Relaxed structures: Im-3m Nb(110) on P63/mmc Mg(0001)

10 cells of Nb(110) on 9 of Mg(0001), with [1-13] along [1-100]; the film is strained by +1.2% and −0.9% in the plane and −0.1% along its normal. The learned potential PET-MAD placed the film on the substrate, for up to three pairs of terminations. DFT then relaxed up to 6 Å on each side of the interface, with the rest of the substrate held and the rest of the film rigid, and the same atoms of each slab alone.

The interface (Mg45Nb50), relaxed in r2SCAN+rVV10:
95
Lattice="0 5.4417 0 -14.1379 -2.7208 0 0 0 35.84" pbc="T T F"
Mg -12.567 -1.814 6.886
Mg -9.425 -1.814 6.886
Mg -10.996 0.907 6.886
Mg -7.854 0.907 6.886
Mg -4.713 0.907 6.886
Mg -1.571 0.907 6.886
Mg -6.283 3.628 6.886
Mg -3.142 3.628 6.886
Mg 0 3.628 6.886
Mg -10.995 -0.908 9.503
Mg -7.853 -0.908 9.503
Mg -12.566 1.813 9.503
Mg -9.424 1.813 9.503
Mg -6.282 1.813 9.503
Mg -3.14 1.813 9.503
Mg 0.001 1.813 9.503
Mg -4.711 4.534 9.503
Mg -1.57 4.534 9.503
Mg -12.567 -1.814 12.1
Mg -9.425 -1.814 12.1
Mg -10.996 0.907 12.1
Mg -7.854 0.907 12.1
Mg -4.713 0.907 12.1
Mg -1.571 0.907 12.1
Mg -6.284 3.628 12.1
Mg -3.142 3.628 12.1
Mg 0 3.628 12.1
Mg -1.589 4.469 14.649
Mg -10.985 -0.868 14.678
Mg -7.826 -0.855 14.68
Mg -12.581 1.802 14.677
Mg -6.259 1.835 14.676
Mg -3.143 1.764 14.664
Mg -0.022 1.76 14.651
Mg -9.4 1.875 14.68
Mg -4.699 4.517 14.672
Mg -12.586 -1.723 17.211
Mg -1.661 0.678 17.238
Mg -0.099 3.485 17.211
Mg -9.408 -1.575 17.279
Mg -4.761 0.812 17.269
Mg -7.85 1.052 17.279
Mg -10.972 1.151 17.253
Mg -3.216 3.437 17.261
Mg -6.305 3.653 17.274
Nb -14.129 -1.55 19.758
Nb -4.242 -0.777 19.784
Nb -7.023 -0.321 19.797
Nb -9.819 0.187 19.803
Nb -12.674 0.813 19.762
Nb -2.838 1.712 19.774
Nb -5.633 2.17 19.791
Nb -8.416 2.644 19.802
Nb -11.233 3.197 19.786
Nb -1.423 4.186 19.769
Nb -9.154 -1.263 22.087
Nb -11.989 -0.696 22.071
Nb -2.083 0.18 22.07
Nb -4.904 0.697 22.088
Nb -7.733 1.198 22.092
Nb -10.573 1.732 22.079
Nb -13.402 2.325 22.063
Nb -0.674 2.621 22.064
Nb -3.492 3.165 22.079
Nb -6.316 3.667 22.093
Nb -14.1 -1.63 24.376
Nb -7.031 -0.27 24.376
Nb -9.859 0.274 24.376
Nb -12.687 0.819 24.376
Nb -2.79 1.635 24.376
Nb -5.617 2.179 24.376
Nb -8.445 2.723 24.376
Nb -11.273 3.267 24.376
Nb -1.376 4.084 24.376
Nb -4.204 4.628 24.376
Nb -9.15 -1.222 26.719
Nb -11.977 -0.678 26.719
Nb -2.081 0.139 26.719
Nb -4.909 0.683 26.719
Nb -7.736 1.227 26.719
Nb -10.564 1.771 26.719
Nb -13.391 2.315 26.719
Nb -0.667 2.587 26.719
Nb -3.495 3.131 26.719
Nb -6.322 3.676 26.719
Nb -14.097 -1.632 28.943
Nb -7.028 -0.272 28.943
Nb -9.856 0.272 28.943
Nb -12.684 0.816 28.943
Nb -2.787 1.633 28.943
Nb -5.615 2.177 28.943
Nb -8.442 2.721 28.943
Nb -11.27 3.265 28.943
Nb -1.373 4.082 28.943
Nb -4.201 4.626 28.943

The strained slab of Im-3m Nb(110) alone (Nb50), relaxed in r2SCAN+rVV10:
50
Lattice="0 5.4417 0 -14.1379 -2.7208 0 0 0 22.4" pbc="T T F"
Nb -14.094 -1.64 6.636
Nb -7.025 -0.28 6.636
Nb -9.853 0.265 6.636
Nb -12.681 0.809 6.636
Nb -2.784 1.625 6.636
Nb -5.612 2.169 6.636
Nb -8.439 2.713 6.636
Nb -11.267 3.257 6.636
Nb -1.37 4.074 6.636
Nb -4.198 4.618 6.636
Nb -9.147 -1.23 8.859
Nb -11.974 -0.686 8.859
Nb -2.078 0.13 8.859
Nb -4.905 0.674 8.859
Nb -7.733 1.218 8.859
Nb -10.56 1.763 8.859
Nb -13.388 2.307 8.859
Nb -0.664 2.579 8.859
Nb -3.491 3.123 8.859
Nb -6.319 3.667 8.859
Nb -14.096 -1.639 11.198
Nb -7.027 -0.279 11.198
Nb -9.855 0.265 11.198
Nb -12.683 0.81 11.198
Nb -2.786 1.626 11.198
Nb -5.614 2.17 11.198
Nb -8.441 2.714 11.198
Nb -11.269 3.258 11.198
Nb -1.372 4.075 11.198
Nb -4.2 4.619 11.198
Nb -9.146 -1.231 13.541
Nb -11.973 -0.687 13.541
Nb -2.077 0.13 13.541
Nb -4.905 0.674 13.541
Nb -7.732 1.218 13.541
Nb -10.56 1.762 13.541
Nb -13.387 2.306 13.541
Nb -0.663 2.578 13.541
Nb -3.491 3.122 13.541
Nb -6.318 3.667 13.541
Nb -14.093 -1.641 15.764
Nb -7.024 -0.281 15.764
Nb -9.852 0.263 15.764
Nb -12.68 0.807 15.764
Nb -2.783 1.624 15.764
Nb -5.611 2.168 15.764
Nb -8.438 2.712 15.764
Nb -11.266 3.256 15.764
Nb -1.369 4.072 15.764
Nb -4.197 4.617 15.764
